Relaxed structures from a DFT study of Al(N(CH3)2)(dmap) adsorbed on Al/Ni-terminated NiAl(110)

They can include metastable forms and reference structures, such as a clean host or a free molecule. Learned potentials proposed many of the starting structures, and made any amorphous part.

A slab (Al57C7H18N2Ni56O), relaxed in rev-vdW-DF2 with the first 56 atoms held:
141
Lattice="14.112 0 0 -4.704 11.6418 0 0 0 25" pbc="T T F"
Ni 0 0 6
Ni 7.056 0 6
Al 4.704 0.832 6
Al 11.76 0.832 6
Ni 2.352 1.663 6
Ni 9.408 1.663 6
Al 0 2.495 6
Al 7.056 2.495 6
Ni 4.704 3.326 6
Ni 11.76 3.326 6
Al 2.352 4.158 6
Al 9.408 4.158 6
Ni 0 4.989 6
Ni 7.056 4.989 6
Al -2.352 5.821 6
Al 4.704 5.821 6
Ni 2.352 6.652 6
Ni 9.408 6.652 6
Al 0 7.484 6
Al 7.056 7.484 6
Ni -2.352 8.316 6
Ni 4.704 8.316 6
Al 2.352 9.147 6
Al 9.408 9.147 6
Ni 0 9.979 6
Ni 7.056 9.979 6
Al -2.352 10.81 6
Al 4.704 10.81 6
Ni 3.528 0 8.037
Ni 10.584 0 8.037
Al 1.176 0.832 8.037
Al 8.232 0.832 8.037
Ni 5.88 1.663 8.037
Ni 12.936 1.663 8.037
Al 3.528 2.495 8.037
Al 10.584 2.495 8.037
Ni 1.176 3.326 8.037
Ni 8.232 3.326 8.037
Al -1.176 4.158 8.037
Al 5.88 4.158 8.037
Ni 3.528 4.989 8.037
Ni 10.584 4.989 8.037
Al 1.176 5.821 8.037
Al 8.232 5.821 8.037
Ni -1.176 6.652 8.037
Ni 5.88 6.652 8.037
Al 3.528 7.484 8.037
Al 10.584 7.484 8.037
Ni 1.176 8.316 8.037
Ni 8.232 8.316 8.037
Al -1.176 9.147 8.037
Al 5.88 9.147 8.037
Ni -3.528 9.979 8.037
Ni 3.528 9.979 8.037
Al 1.176 10.81 8.037
Al 8.232 10.81 8.037
Ni 7.048 -0.001 10.037
Ni 2.366 1.672 10.035
Al 0.022 2.516 10.032
Ni 4.706 3.326 10.045
Ni 0.007 4.999 10.045
Ni 7.054 4.986 10.044
Ni 2.349 6.654 10.045
Ni 9.408 6.651 10.042
Ni -2.356 8.321 10.047
Ni 4.699 8.31 10.038
Ni -0.005 9.981 10.048
Al 4.689 10.8 10.048
Ni 14.08 0.003 10.068
Al 4.704 0.831 10.075
Al 11.756 0.834 10.062
Ni 9.42 1.671 10.06
Al 7.055 2.493 10.069
Ni 11.754 3.309 10.077
Al 2.361 4.167 10.07
Al 9.409 4.156 10.071
Al -2.35 5.822 10.07
Al 4.703 5.819 10.077
Al -0.003 7.488 10.077
Al 7.052 7.484 10.072
Al 2.345 9.145 10.073
Al 9.405 9.149 10.074
Ni 7.065 9.99 10.071
Al -2.357 10.811 10.067
Ni 5.862 11.634 11.935
Ni 5.877 1.667 11.999
Ni 12.96 1.708 11.953
Ni 1.197 3.34 11.988
Ni 8.239 3.33 11.992
Ni 3.528 4.992 12.009
Ni 10.578 4.976 11.986
Ni 5.88 6.649 12.002
Ni -1.18 6.655 12.006
Ni 1.171 8.318 12.004
Ni 8.231 8.317 11.995
Ni -3.543 9.974 11.997
Ni 3.522 9.978 11.993
Ni -1.179 11.639 12.001
Al 1.179 0.825 12.096
Al 8.215 0.828 12.149
Al 3.534 2.495 12.19
Al -1.174 4.17 12.16
Al 5.884 4.157 12.196
Al 1.175 5.827 12.202
Al 8.233 5.82 12.193
Al 3.525 7.486 12.196
Al 10.578 7.481 12.199
Al -1.185 9.149 12.198
Al 5.865 9.138 12.169
Al 1.173 10.812 12.198
Al 8.223 10.786 12.402
Al 10.553 2.481 12.455
Al 12.536 1.407 14.159
O 7.948 11.213 14.328
N 10.837 2.207 14.612
H 9.93 0.286 14.766
H 1.34 0.617 14.847
H 11.474 4.225 14.886
H 1.332 2.39 14.996
H 9.721 3.972 15.002
H 8.83 1.655 15.08
H 9.677 10.399 15.121
C 9.861 1.283 15.226
H 7.945 8.649 15.171
C 10.702 3.531 15.252
C 1.092 1.453 15.516
C 8.655 10.66 15.457
N -0.354 1.435 15.863
C 7.959 9.411 15.964
H 6.919 9.634 16.25
H 10.037 1.193 16.316
H -0.43 3.508 16.279
H 1.695 1.366 16.437
H 10.771 3.456 16.352
C 13.398 0.132 16.503
C -0.617 2.557 16.795
H 8.49 8.996 16.835
H 12.393 0.248 16.941
H 12.453 2.524 17.131
H 9.406 11.543 17.316
H 0.049 2.486 17.672

A slab (Al57C7H18N2Ni56O), relaxed in rev-vdW-DF2 with the first 56 atoms held:
141
Lattice="14.112 0 0 -4.704 11.6418 0 0 0 25" pbc="T T F"
Ni 0 0 6
Ni 7.056 0 6
Al 4.704 0.832 6
Al 11.76 0.832 6
Ni 2.352 1.663 6
Ni 9.408 1.663 6
Al 0 2.495 6
Al 7.056 2.495 6
Ni 4.704 3.326 6
Ni 11.76 3.326 6
Al 2.352 4.158 6
Al 9.408 4.158 6
Ni 0 4.989 6
Ni 7.056 4.989 6
Al -2.352 5.821 6
Al 4.704 5.821 6
Ni 2.352 6.652 6
Ni 9.408 6.652 6
Al 0 7.484 6
Al 7.056 7.484 6
Ni -2.352 8.316 6
Ni 4.704 8.316 6
Al 2.352 9.147 6
Al 9.408 9.147 6
Ni 0 9.979 6
Ni 7.056 9.979 6
Al -2.352 10.81 6
Al 4.704 10.81 6
Ni 3.528 0 8.037
Ni 10.584 0 8.037
Al 1.176 0.832 8.037
Al 8.232 0.832 8.037
Ni 5.88 1.663 8.037
Ni 12.936 1.663 8.037
Al 3.528 2.495 8.037
Al 10.584 2.495 8.037
Ni 1.176 3.326 8.037
Ni 8.232 3.326 8.037
Al -1.176 4.158 8.037
Al 5.88 4.158 8.037
Ni 3.528 4.989 8.037
Ni 10.584 4.989 8.037
Al 1.176 5.821 8.037
Al 8.232 5.821 8.037
Ni -1.176 6.652 8.037
Ni 5.88 6.652 8.037
Al 3.528 7.484 8.037
Al 10.584 7.484 8.037
Ni 1.176 8.316 8.037
Ni 8.232 8.316 8.037
Al -1.176 9.147 8.037
Al 5.88 9.147 8.037
Ni -3.528 9.979 8.037
Ni 3.528 9.979 8.037
Al 1.176 10.81 8.037
Al 8.232 10.81 8.037
Ni 2.358 1.665 10.037
Ni 4.709 3.325 10.049
Ni 0.003 4.992 10.041
Ni 7.057 4.984 10.041
Ni 2.354 6.651 10.044
Ni 9.41 6.654 10.037
Ni -2.349 8.319 10.043
Ni 4.697 8.31 10.044
Ni -0.002 9.979 10.045
Al 4.686 10.796 10.038
Ni 2.341 11.636 10.037
Al 4.705 0.833 10.077
Al 11.761 0.833 10.056
Ni 9.437 1.661 10.073
Al 0.009 2.502 10.056
Al 7.061 2.492 10.068
Ni 11.752 3.316 10.065
Al 2.358 4.16 10.074
Al 9.412 4.155 10.072
Al -2.348 5.82 10.071
Al 4.706 5.82 10.077
Al 0.001 7.485 10.078
Al 7.052 7.485 10.066
Al 2.343 9.141 10.07
Al 9.409 9.149 10.069
Ni 7.065 10.001 10.077
Al -2.351 10.813 10.067
Ni 9.392 11.634 10.063
Ni 12.93 1.662 11.947
Ni 5.883 1.67 12.005
Ni 1.18 3.328 11.994
Ni 8.25 3.331 11.994
Ni 3.533 4.989 12.004
Ni 10.585 4.981 11.992
Ni -1.178 6.651 12.002
Ni 5.883 6.656 12.004
Ni 1.177 8.315 12.009
Ni 8.239 8.326 11.98
Ni -3.529 9.974 11.988
Ni 3.507 9.971 11.988
Ni -1.177 11.638 11.999
Ni 5.866 11.62 11.963
Al 1.187 0.837 12.144
Al 8.227 0.84 12.12
Al 5.88 9.144 12.149
Al 3.529 2.494 12.197
Al -1.167 4.159 12.179
Al 5.889 4.161 12.194
Al 1.178 5.82 12.196
Al 8.235 5.829 12.173
Al 3.528 7.481 12.198
Al 10.583 7.482 12.191
Al -1.178 9.145 12.196
Al 1.169 10.814 12.191
Al 8.27 10.812 12.449
Al 10.588 2.521 12.462
Al 11.029 0.251 14.167
O 10.87 2.075 14.43
N 8.006 11.059 14.604
H 3.433 10.815 14.74
H -0.445 1.312 14.77
H 8.769 3.885 14.782
H 7.284 9.071 14.89
H 9.048 9.24 14.965
H -4.077 11.553 15.041
H 8.362 1.464 15.094
C 13.721 0.306 15.213
C 8.096 9.729 15.239
H 10.327 4.597 15.256
C 9.565 3.858 15.542
C 10.177 2.476 15.638
H 4.469 9.655 15.601
C 3.997 10.644 15.668
N 9.751 0.044 15.819
C 9.123 1.401 15.892
H 13.569 0.383 16.307
H 8.058 9.807 16.341
H 10.931 2.475 16.448
H 9.14 4.146 16.516
H 3.313 10.669 16.534
H 8.621 1.527 16.868
H 6.188 10.395 17.046
C 5.804 11.419 17.068
H 11.352 0.471 17.166
H 5.139 11.534 17.94

A slab (Al57C7H18N2Ni56O), relaxed in rev-vdW-DF2 with the first 56 atoms held:
141
Lattice="14.112 0 0 -4.704 11.6418 0 0 0 25" pbc="T T F"
Ni 0 0 6
Ni 7.056 0 6
Al 4.704 0.832 6
Al 11.76 0.832 6
Ni 2.352 1.663 6
Ni 9.408 1.663 6
Al 0 2.495 6
Al 7.056 2.495 6
Ni 4.704 3.326 6
Ni 11.76 3.326 6
Al 2.352 4.158 6
Al 9.408 4.158 6
Ni 0 4.989 6
Ni 7.056 4.989 6
Al -2.352 5.821 6
Al 4.704 5.821 6
Ni 2.352 6.652 6
Ni 9.408 6.652 6
Al 0 7.484 6
Al 7.056 7.484 6
Ni -2.352 8.316 6
Ni 4.704 8.316 6
Al 2.352 9.147 6
Al 9.408 9.147 6
Ni 0 9.979 6
Ni 7.056 9.979 6
Al -2.352 10.81 6
Al 4.704 10.81 6
Ni 3.528 0 8.037
Ni 10.584 0 8.037
Al 1.176 0.832 8.037
Al 8.232 0.832 8.037
Ni 5.88 1.663 8.037
Ni 12.936 1.663 8.037
Al 3.528 2.495 8.037
Al 10.584 2.495 8.037
Ni 1.176 3.326 8.037
Ni 8.232 3.326 8.037
Al -1.176 4.158 8.037
Al 5.88 4.158 8.037
Ni 3.528 4.989 8.037
Ni 10.584 4.989 8.037
Al 1.176 5.821 8.037
Al 8.232 5.821 8.037
Ni -1.176 6.652 8.037
Ni 5.88 6.652 8.037
Al 3.528 7.484 8.037
Al 10.584 7.484 8.037
Ni 1.176 8.316 8.037
Ni 8.232 8.316 8.037
Al -1.176 9.147 8.037
Al 5.88 9.147 8.037
Ni -3.528 9.979 8.037
Ni 3.528 9.979 8.037
Al 1.176 10.81 8.037
Al 8.232 10.81 8.037
Ni 0.013 0.008 10.035
Al 11.781 0.85 10.034
Ni 2.354 1.663 10.046
Ni 4.701 3.322 10.044
Ni 11.767 3.334 10.044
Ni -0.002 4.991 10.044
Ni 7.055 4.986 10.041
Ni 2.348 6.649 10.041
Ni 9.406 6.657 10.045
Ni -2.356 8.318 10.048
Ni -0.008 9.977 10.037
Ni 7.07 0.009 10.061
Al 4.703 0.829 10.069
Ni 9.399 1.646 10.071
Al 0.009 2.502 10.071
Al 7.055 2.493 10.071
Al 2.35 4.157 10.078
Al 9.41 4.159 10.069
Al -2.354 5.824 10.077
Al 4.699 5.82 10.07
Al -0.006 7.482 10.074
Al 7.053 7.484 10.072
Ni 4.711 8.325 10.068
Al 2.34 9.139 10.054
Al 9.405 9.151 10.066
Ni 7.025 9.981 10.076
Al -2.352 10.809 10.076
Al 4.7 10.812 10.057
Ni 3.522 9.982 11.944
Ni 3.526 0.004 11.999
Ni 10.596 0.044 11.953
Ni 5.886 1.667 11.992
Ni 12.954 1.675 11.989
Ni 1.175 3.328 12.009
Ni 8.223 3.314 11.985
Ni 3.528 4.989 12.002
Ni 10.58 4.99 12.005
Ni 5.878 6.647 11.99
Ni -1.18 6.655 12.004
Ni 1.171 8.315 11.994
Ni 8.224 8.31 11.988
Ni -3.531 9.974 12.004
Al 10.582 2.505 12.149
Al 1.162 10.807 12.146
Al 8.238 10.811 12.11
Al 1.18 0.831 12.194
Al 3.531 2.495 12.196
Al -1.177 4.164 12.199
Al 5.88 4.156 12.196
Al 1.173 5.822 12.196
Al 8.226 5.817 12.194
Al 3.516 7.481 12.179
Al 10.577 7.484 12.196
Al -1.178 9.149 12.198
Al 5.869 9.118 12.379
Al 8.199 0.826 12.467
Al 5.445 11.325 14.153
O 5.705 9.5 14.329
N 8.483 0.541 14.615
H 7.397 8.377 14.685
H 12.872 1.055 14.822
H 2.77 10.316 14.779
H 9.265 2.506 14.893
H 8.299 10.429 14.933
H 7.503 2.38 15.038
H 6.444 0.102 15.066
C 2.748 11.32 15.229
C 8.453 1.865 15.268
C 6.704 9.024 15.262
C 7.532 10.242 15.704
C 12.309 1.038 15.767
H 11.702 1.952 15.825
N 6.71 11.491 15.796
H 5.604 7.285 15.859
C 6.053 8.168 16.336
H 2.907 11.231 16.32
H 8.533 1.776 16.367
H 13.008 1.008 16.62
H 8.049 10.067 16.663
H 5.257 8.695 16.881
H 5.162 10.724 17.046
H 6.808 7.824 17.06
C 5.929 11.505 17.06
H 10.148 0.838 17.175
H 6.602 11.335 17.918

A slab (Al57C7H18N2Ni56O), relaxed in rev-vdW-DF2 with the first 56 atoms held:
141
Lattice="14.112 0 0 -4.704 11.6418 0 0 0 25" pbc="T T F"
Ni 0 0 6
Ni 7.056 0 6
Al 4.704 0.832 6
Al 11.76 0.832 6
Ni 2.352 1.663 6
Ni 9.408 1.663 6
Al 0 2.495 6
Al 7.056 2.495 6
Ni 4.704 3.326 6
Ni 11.76 3.326 6
Al 2.352 4.158 6
Al 9.408 4.158 6
Ni 0 4.989 6
Ni 7.056 4.989 6
Al -2.352 5.821 6
Al 4.704 5.821 6
Ni 2.352 6.652 6
Ni 9.408 6.652 6
Al 0 7.484 6
Al 7.056 7.484 6
Ni -2.352 8.316 6
Ni 4.704 8.316 6
Al 2.352 9.147 6
Al 9.408 9.147 6
Ni 0 9.979 6
Ni 7.056 9.979 6
Al -2.352 10.81 6
Al 4.704 10.81 6
Ni 3.528 0 8.037
Ni 10.584 0 8.037
Al 1.176 0.832 8.037
Al 8.232 0.832 8.037
Ni 5.88 1.663 8.037
Ni 12.936 1.663 8.037
Al 3.528 2.495 8.037
Al 10.584 2.495 8.037
Ni 1.176 3.326 8.037
Ni 8.232 3.326 8.037
Al -1.176 4.158 8.037
Al 5.88 4.158 8.037
Ni 3.528 4.989 8.037
Ni 10.584 4.989 8.037
Al 1.176 5.821 8.037
Al 8.232 5.821 8.037
Ni -1.176 6.652 8.037
Ni 5.88 6.652 8.037
Al 3.528 7.484 8.037
Al 10.584 7.484 8.037
Ni 1.176 8.316 8.037
Ni 8.232 8.316 8.037
Al -1.176 9.147 8.037
Al 5.88 9.147 8.037
Ni -3.528 9.979 8.037
Ni 3.528 9.979 8.037
Al 1.176 10.81 8.037
Al 8.232 10.81 8.037
Ni -0.001 0.001 10.044
Ni 2.349 1.66 10.041
Ni 9.407 1.668 10.042
Ni 11.755 3.327 10.049
Ni -0.006 4.987 10.037
Ni 9.42 6.658 10.037
Al 7.075 7.498 10.038
Ni -2.349 8.315 10.045
Ni -0.002 9.976 10.043
Ni 7.064 9.984 10.043
Ni 2.35 11.64 10.037
Al 4.7 0.832 10.071
Al 11.758 0.833 10.076
Al -0.006 2.493 10.074
Al 7.052 2.498 10.072
Ni 4.712 3.337 10.065
Al 2.343 4.15 10.057
Al 9.404 4.16 10.068
Ni 7.028 4.991 10.072
Al -2.352 5.819 10.077
Al 4.703 5.819 10.056
Ni 2.368 6.66 10.063
Al 0 7.481 10.068
Ni 4.695 8.293 10.077
Al 2.352 9.145 10.07
Al 9.418 9.153 10.069
Al -2.353 10.809 10.078
Al 4.708 10.809 10.066
Ni 3.535 4.991 11.948
Ni 3.53 0.001 12.002
Ni 5.88 1.671 11.992
Ni 12.932 1.663 12.004
Ni 1.172 3.324 11.994
Ni 8.214 3.32 11.994
Ni 10.581 4.982 12.005
Ni -1.174 6.656 11.999
Ni 5.895 6.674 11.962
Ni 1.179 8.32 11.989
Ni 8.253 8.323 11.986
Ni -3.528 9.979 12.008
Ni 3.521 9.967 11.981
Ni 5.878 11.638 12.004
Al 1.166 5.816 12.145
Al 8.237 5.812 12.119
Al 5.881 9.15 12.148
Al 1.175 0.832 12.196
Al 8.229 0.822 12.174
Al 3.52 2.494 12.178
Al 10.575 2.492 12.194
Al -1.177 4.159 12.197
Al 10.592 7.48 12.19
Al -1.173 9.149 12.196
Al 1.177 10.812 12.191
Al 8.232 10.813 12.198
Al 5.877 4.131 12.464
Al 3.492 7.482 12.453
Al 5.442 6.402 14.168
O 5.594 4.579 14.432
N 3.762 7.236 14.609
H 8.351 7.457 14.73
H 7.678 2.752 14.79
H 2.805 5.341 14.778
H 4.488 9.222 14.892
H 2.725 9.056 14.978
H 8.105 5.172 15.092
H 1.734 6.742 15.052
C 2.753 6.347 15.221
C 3.678 8.565 15.245
H 6.114 2.056 15.271
C 6.883 2.789 15.551
C 6.283 4.177 15.642
H 7.326 8.631 15.584
C 7.789 7.638 15.657
N 6.73 6.607 15.814
C 7.347 5.245 15.89
H 2.908 6.269 16.315
H 3.721 8.486 16.347
H 7.308 2.502 16.526
H 5.53 4.188 16.453
H 8.473 7.611 16.522
H 7.849 5.117 16.866
H 5.606 7.914 17.04
C 5.979 6.886 17.065
H 5.129 6.201 17.169
H 6.647 6.767 17.935
